Relaxed structures: CoSn on amorphous SiO2

The learned potential PET-MAD made the oxide and the electrode by melting and quenching. DFT then relaxed the atoms toward forces of 0.1 eV/Å.

A periodic stack of oxide and electrode (Co32O68Si34Sn32), relaxed in r2SCAN:
166
Lattice="10.5 0 0 0 10.5 0 0 0 25.2224" pbc="T T T"
Si 6.428 0.033 0.028
Si 6.319 5.291 0.361
Si 3.573 6.422 0.513
O 8.717 3.062 0.553
O 2.699 5.093 0.899
O 5.11 10.296 0.95
Si 3.755 0.726 0.989
O 5.08 6.1 0.95
Si 0.068 7.586 1.007
O 7.693 10.478 1.02
O 0.34 5.993 1.112
O 8.951 7.76 1.064
O 3.138 7.734 1.322
O 2.481 10.297 1.327
O 0.65 3.317 1.373
O 7.508 5.453 1.459
Si 1.288 4.806 1.643
Si 9.656 2.819 1.848
O 3.846 1.876 2.142
Si 8.12 6.809 2.08
Si 2.391 8.905 2.126
O 0.831 8.433 2.182
O 9.505 1.261 2.377
Si 8.007 0.568 2.489
O 7.055 1.845 2.745
O 6.914 7.641 2.755
O 9.169 3.802 3.037
O 9.252 6.526 3.192
O 1.381 4.851 3.263
O 5.338 3.704 3.464
O 3.154 9.234 3.54
Si 4.151 2.529 3.609
O 7.653 9.974 3.658
Si 6.452 2.606 4.035
O 3.145 6.735 3.967
Si 7.015 8.521 4.108
O 2.777 2.928 4.369
Si 3.836 8.141 4.542
O 5.197 1.639 4.565
Si 1.576 3.993 4.63
Si 9.139 3.829 4.656
O 5.45 8.443 4.683
Si 9.376 6.768 4.776
O 7.706 3.058 4.987
O 0.153 3.276 5.054
O 0.435 7.176 5.104
O 8.157 7.839 5.103
Si 2.018 6.706 5.22
O 9.031 5.288 5.368
O 1.976 5.15 5.722
O 2.923 7.929 5.943
Sn 8.704 0.702 7.379
Sn 6.362 9.415 7.809
Sn 10.334 9.094 8.697
Sn 8.415 3.429 8.836
Sn 8.17 6.909 8.8
Sn 3.776 10.343 8.864
Sn 1.395 2.015 9.157
Sn 5.777 5.123 9.202
Sn 3.392 7.031 9.199
Sn 0.439 5.601 9.377
Co 5.819 7.729 9.549
Co 9.556 0.891 9.921
Sn 6.852 0.984 9.952
Co 8.095 9.2 10.243
Co 1.567 10.216 10.159
Sn 4.156 3.11 10.516
Co 10.326 3.38 10.538
Co 1.252 7.795 10.499
Co 9.517 7.294 11.036
Co 3.565 8.867 10.961
Co 8.703 4.987 11.117
Co 4.596 0.706 11.184
Co 7.228 6.83 11.318
Co 8.288 2.67 11.386
Co 4.965 6.401 11.403
Co 10.183 9.488 11.351
Co 6.329 4.434 11.666
Co 0.3 1.29 11.756
Sn 5.933 8.993 11.814
Co 0.327 5.605 11.988
Co 8.472 0.4 12.087
Sn 1.644 3.428 12.298
Sn 2.769 6.932 12.337
Co 8.378 8.623 12.638
Sn 2.225 10.236 12.631
Co 3.941 4.609 12.694
Sn 6.281 1.941 12.774
Co 0.424 7.812 12.947
Co 3.752 2.13 13.032
Co 8.843 6.359 13.013
Co 8.002 4.008 13.354
Co 4.681 10.43 13.48
Co 10.248 10.07 13.631
Sn 6.347 6.038 13.676
Sn 9.543 2.003 13.867
Co 1.829 5.399 13.93
Co 1.565 1.619 14.164
Co 5.407 3.725 14.266
Sn 7.283 10.264 14.601
Co 3.015 3.61 14.681
Sn 9.958 4.95 14.761
Co 4.059 5.833 14.818
Sn 9.156 8.015 15.119
Sn 4.54 8.594 15.166
Sn 1.726 7.679 15.308
Sn 3.87 1.223 15.553
Sn 7.411 3.002 15.782
Sn 0.75 10.467 16.025
Co 2.067 5.274 16.24
Sn 1.133 2.907 16.492
Sn 6.461 7.024 16.567
Sn 4.528 4.051 16.741
Sn 10.452 6.223 17.424
Sn 3.62 6.761 17.614
O 7.267 10.309 19.488
O 9.154 1.689 19.758
O 1.535 1.987 19.95
O 6.432 7.483 19.957
O 6.707 2.494 20.194
O 4.149 2.723 20.191
Si 7.689 1.206 20.317
Si 6.814 9.004 20.396
O 1.13 5.886 20.489
Si 0.008 2.058 20.567
O 5.596 4.953 20.612
Si 5.494 3.337 20.873
Si 2.801 2.299 20.965
O 10.338 3.584 21.173
Si 6.229 6.349 21.177
O 5.756 9.701 21.471
Si 1.057 4.595 21.554
O 7.962 8.829 21.582
O 0.079 0.913 21.687
O 2.852 7.489 21.724
O 2.342 3.641 21.77
O 7.663 5.903 21.822
Si 1.359 6.915 21.774
O 7.685 0.849 21.937
O 3.14 1.093 21.999
O 0.4 8.166 22.114
O 5.307 7.123 22.28
O 5.343 3.094 22.494
Si 7.087 9.914 22.47
O 1.084 5.654 22.818
Si 3.932 7.747 22.9
Si 0.034 0.716 23.265
O 7.712 3.085 23.345
Si 8.224 5.987 23.347
Si 3.025 0.29 23.405
O 3.769 9.328 23.352
Si 10.099 8.43 23.506
O 8.897 7.402 23.592
O 9.54 9.968 23.601
O 1.454 0.139 23.739
Si 6.202 2.87 23.846
O 9.309 4.853 23.837
O 10.169 2.169 23.883
O 6.753 9.538 24
Si 9.046 3.293 24.206
O 6.894 5.968 24.248
O 3.552 6.806 24.165
O 6.177 1.4 24.46
O 3.554 1.204 24.663
O 0.56 8.142 24.789
O 5.832 3.821 25.111

A periodic stack of oxide and electrode (Co32O68Si34Sn32), relaxed in r2SCAN:
166
Lattice="10.5 0 0 0 10.5 0 0 0 26.95" pbc="T T T"
O 7.06 7.976 0.131
O 5.415 5.872 0.405
Si 3.725 9.008 0.528
Si 5.316 4.311 0.814
O 6.846 3.797 0.921
O 9.515 4.5 0.871
Si 0.421 5.326 0.995
Si 6.048 7.188 1.107
O 1.738 4.411 1.246
O 4.825 8.203 1.399
O 7.59 10.296 1.361
O 3.089 10.125 1.492
Si 8.293 3.754 1.657
O 8.689 2.203 1.781
O 2.557 2.125 2.091
O 4.342 4.169 2.112
Si 2.777 3.712 2.27
O 0.243 6.304 2.269
Si 8.361 0.757 2.405
O 6.905 6.734 2.405
Si 2.886 0.665 2.693
O 9.762 0.07 2.776
O 8.038 4.438 3.113
O 1.723 0.089 3.642
Si 7.568 5.903 3.632
O 4.174 0.864 3.664
O 7.448 0.954 3.719
O 2.424 4.164 3.778
Si 10.486 6.836 3.768
O 0.298 8.399 3.787
Si 0.262 9.982 3.886
O 8.926 6.608 4.187
O 5.147 8.115 4.339
O 6.402 5.779 4.772
O 1.059 6.17 4.79
O 0.367 2.423 4.873
Si 2.309 5.178 5.024
Si 5.149 6.714 5.223
Si 7.127 0.909 5.299
Si 4.252 1.045 5.277
O 3.733 5.928 5.255
O 10.253 10.394 5.377
O 5.725 1.699 5.588
Si 5.449 8.998 5.717
O 6.844 9.845 5.712
O 2.987 1.885 5.825
Si 10.023 1.41 5.898
Si 1.567 2.641 6.02
O 4.246 10.061 5.951
O 8.415 1.573 6.077
O 1.921 4.2 6.279
O 5.44 7.599 6.611
O 0.579 1.85 7.122
Sn 9.685 5.894 8.466
Sn 8.903 8.847 9.054
Sn 7.065 4.445 9.164
Sn 4.209 5.26 9.282
Sn 4.92 9.903 9.283
Sn 1.045 0.146 9.581
Sn 9.561 2.865 9.852
Sn 4.471 2.266 10.11
Co 9.146 0.426 10.319
Co 10.345 5.032 10.773
Sn 7.579 6.889 10.824
Sn 0.814 7.562 10.775
Co 7.001 9.41 10.812
Co 2.822 9.363 10.917
Sn 1.987 3.762 11.139
Co 2.975 6.248 11.165
Co 2.539 1.175 11.343
Sn 7.237 1.66 11.359
Sn 4.831 7.942 11.493
Co 5.06 0.285 11.691
Co 8.012 4.487 11.71
Co 9.174 8.71 11.891
Sn 5.47 4.574 12.147
Sn 0.153 0.361 12.398
Co 9.424 6.342 12.434
Co 3.941 2.54 12.791
Co 1.261 5.812 12.785
Co 2.432 8.083 12.905
Sn 10.06 3.854 13.193
Sn 7.207 9.801 13.271
Co 1.631 2.248 13.387
Sn 3.314 0.002 13.471
Co 7.449 3.007 13.544
Co 3.87 6.389 13.458
Co 0.246 7.999 13.504
Co 7.867 5.306 14.126
Co 8.532 7.691 14.139
Co 9.438 1.725 14.208
Sn 2.677 4.266 14.478
Sn 6.038 7.11 14.48
Co 9.626 9.861 14.541
Co 5.291 4.384 14.638
Co 10.094 6.022 14.581
Sn 5.443 1.874 14.703
Co 1.858 6.752 14.813
Co 1.582 9.3 14.93
Co 3.702 8.282 14.982
Co 7.681 0.794 15.221
Co 5.408 9.874 15.159
Sn 0.947 1.313 15.67
Co 10.356 8.001 15.826
Co 7.633 8.886 15.848
Sn 8.118 3.274 15.942
Co 3.958 6.088 15.91
Co 6.439 5.495 16.426
Sn 8.696 6.519 16.774
Sn 3.329 10.276 16.757
Sn 4.623 3.939 17.144
Sn 2.095 7.585 17.163
Sn 9.539 10.099 17.194
Sn 6.548 0.187 17.422
Sn 5.518 7.748 17.387
Sn 7.509 4.393 18.531
Sn 4.432 1.581 18.854
O 0.199 8.254 19.863
O 1.099 2.831 20.468
O 0.608 5.592 20.613
O 1.808 0.098 20.79
Si 0.116 7.073 21.047
Si 0.772 9.325 21.007
Si 0.497 4.115 21.305
Si 1.742 1.642 21.419
O 9.458 3.797 21.6
O 9.923 9.972 21.629
O 9.148 6.928 21.742
O 3.072 2.39 22.036
O 1.128 8.017 21.991
O 6.905 3.654 22.247
O 3.98 7.745 22.402
O 6.787 8.059 22.422
O 8.542 1.434 22.467
Si 8.397 3.023 22.519
O 0.712 1.469 22.679
O 1.33 4.208 22.708
Si 9.865 0.575 22.796
O 3.742 5.101 22.76
Si 8.101 7.241 22.943
Si 2.86 3.736 22.98
Si 5.362 8.209 23.187
Si 3.723 6.541 23.532
O 7.479 5.916 23.608
Si 7.041 4.392 23.733
O 5.278 9.708 23.762
O 8.407 3.538 24.092
O 8.841 8.036 24.13
O 5.099 7.024 24.328
O 9.851 10.443 24.261
O 3.226 3.264 24.479
O 5.765 4.098 24.641
O 2.507 6.559 24.604
O 5.135 1.513 24.944
Si 9.797 9.007 24.989
O 0.765 8.386 25.141
Si 4.667 3.027 25.171
Si 5.408 10.45 25.19
Si 1.674 7.247 25.826
O 6.901 10.271 25.774
O 4.359 9.796 26.22
O 9.213 9.263 26.473
O 0.727 6.168 26.59
O 4.518 3.371 26.726
O 2.635 7.95 26.924
Si 7.682 9.46 26.933

A periodic stack of oxide and electrode (Co32O68Si34Sn32), relaxed in r2SCAN:
166
Lattice="10.5 0 0 0 10.5 0 0 0 27.7665" pbc="T T T"
O 5.307 1.382 0.139
Si 9.638 7.405 0.908
O 8.234 8.212 0.865
O 3.239 0.128 1.129
Si 6.75 8.771 1.094
O 0.122 8.515 1.508
Si 5.863 1.209 1.642
O 6.632 10.291 1.744
O 9.895 6.06 1.808
O 6.162 7.651 2.078
O 6.488 2.634 2.208
O 1.072 0.202 2.306
O 2.029 5.893 2.408
O 4.213 4.261 2.48
Si 2.658 0.542 2.626
O 4.547 1.484 2.694
Si 0.095 9.536 2.739
Si 0.495 5.492 2.877
Si 5.104 3.035 3.052
O 0.454 3.88 3.059
Si 3.384 5.482 3.215
O 9.134 10.128 3.228
O 2.23 1.972 3.364
O 4.412 6.676 3.556
Si 5.924 7.245 3.597
O 3.214 9.918 3.695
Si 0.884 2.634 4.02
O 0.678 8.771 4.04
O 10.002 1.818 4.292
O 0.117 6.097 4.325
O 6.946 6.174 4.316
O 6.145 8.594 4.479
Si 9.041 0.543 4.593
O 5.305 3.292 4.607
O 2.847 5.032 4.649
O 7.495 0.947 5.002
Si 3.486 9.908 5.297
O 4.615 0.605 5.445
O 1.425 3.038 5.511
Si 0.584 9.18 5.598
O 9.79 10.175 5.779
Si 7.27 5.998 5.928
Si 10.481 6.238 5.923
Si 6.156 0.833 5.994
Si 2.306 4.313 5.97
O 1.99 9.935 5.99
O 4.212 8.645 6.076
Si 5.851 8.59 6.09
Si 5.295 3.571 6.211
O 8.881 5.894 6.236
O 0.314 7.774 6.371
O 6.389 4.742 6.459
O 1.162 5.314 6.633
O 3.745 3.894 6.704
O 6.594 7.29 6.691
O 5.968 2.213 6.84
O 6.439 9.935 6.796
Sn 9.097 9.002 9.079
Sn 1.44 8.203 9.673
Sn 7.807 4.521 9.758
Sn 2.596 0.972 10.07
Sn 4.585 5.162 10.081
Sn 9.294 1.839 10.187
Sn 5.913 0.744 10.383
Sn 1.846 3.899 10.495
Co 0.354 10.363 10.596
Co 8.111 10.143 11.012
Sn 10.336 5.886 11.406
Sn 7.206 7.784 11.485
Sn 3.474 7.652 11.746
Co 0.882 1.926 11.959
Sn 6.025 3.44 11.987
Co 7.931 5.302 12.136
Co 5.528 6.088 12.407
Sn 0.099 8.76 12.4
Co 2.415 0.094 12.457
Co 9.467 0.747 12.513
Co 3.312 4.972 12.476
Co 7.064 1.068 12.766
Co 1.071 4.187 12.985
Sn 4.97 10.045 13.013
Sn 9.121 3.205 13.157
Co 8.074 9.531 13.273
Sn 2.973 2.518 13.395
Co 1.673 6.579 13.386
Co 8.914 7.164 13.5
Co 6.301 7.944 13.949
Co 2.615 8.775 14.024
Co 3.995 6.612 14.076
Co 4.818 4.317 14.198
Sn 0.693 0.398 14.422
Sn 7.049 5.614 14.599
Co 8.65 1.083 14.737
Co 3.248 0.446 14.805
Co 2.489 4.77 14.811
Co 0.42 8.159 14.813
Sn 6.216 2.203 14.869
Co 0.547 2.975 15.028
Co 6.589 10.166 15.034
Sn 0.002 5.573 15.096
Sn 8.669 8.765 15.627
Co 2.344 6.996 15.694
Co 8.693 3.649 15.758
Sn 4.48 8.576 15.844
Co 3.883 2.886 15.854
Co 4.442 5.715 16.105
Co 4.712 0.631 16.538
Co 6.222 4.143 16.472
Co 1.991 1.205 16.604
Co 6.675 7.513 16.566
Sn 1.472 9.154 16.849
Co 7.336 1.604 17
Sn 9.893 1.561 16.985
Sn 1.867 3.614 17.229
Sn 8.526 5.863 17.337
Sn 6.645 9.785 17.743
Sn 2.652 6.244 18.065
Sn 5.036 2.64 18.177
Sn 5.638 5.949 18.359
Sn 7.928 3.411 18.636
Sn 3.253 0.321 18.655
O 9.572 8.587 20.34
O 1.948 7.904 20.99
O 7.51 7.086 21.183
Si 0.483 8.56 21.25
O 0.791 10.141 21.405
O 4.752 7.657 21.468
O 3.148 5.66 21.649
Si 8.685 8.11 21.667
Si 3.183 7.267 21.842
O 5.716 5.198 21.886
Si 6.087 6.791 21.942
O 1.443 1.989 22.32
O 10.14 7.757 22.44
O 3.733 3.319 22.525
Si 4.26 4.838 22.518
Si 0.948 0.51 22.732
O 7.927 9.071 22.769
Si 2.307 3.002 23.24
O 2.951 7.565 23.431
O 6.367 7.171 23.5
O 1.459 4.351 23.597
O 10.135 0.439 23.742
O 1.887 10.239 23.858
O 4.298 5.423 24.044
Si 7.241 8.396 24.104
O 2.617 2.284 24.646
Si 3.502 6.688 24.698
O 10.355 6.021 24.896
O 6.229 9.345 24.948
Si 0.612 10.27 24.915
Si 1.117 5.009 25.059
O 8.376 7.792 25.09
O 0.244 8.797 25.444
O 2.314 5.994 25.558
Si 9.867 7.418 25.594
O 4.344 7.639 25.689
Si 1.761 2.262 26.018
O 0.816 0.916 26.059
O 0.98 3.708 26.076
Si 5.122 8.998 26.104
O 4.047 10.2 26.362
O 2.861 2.042 27.175
O 9.936 7.02 27.154
Si 3.824 0.794 27.548
O 5.923 8.759 27.486
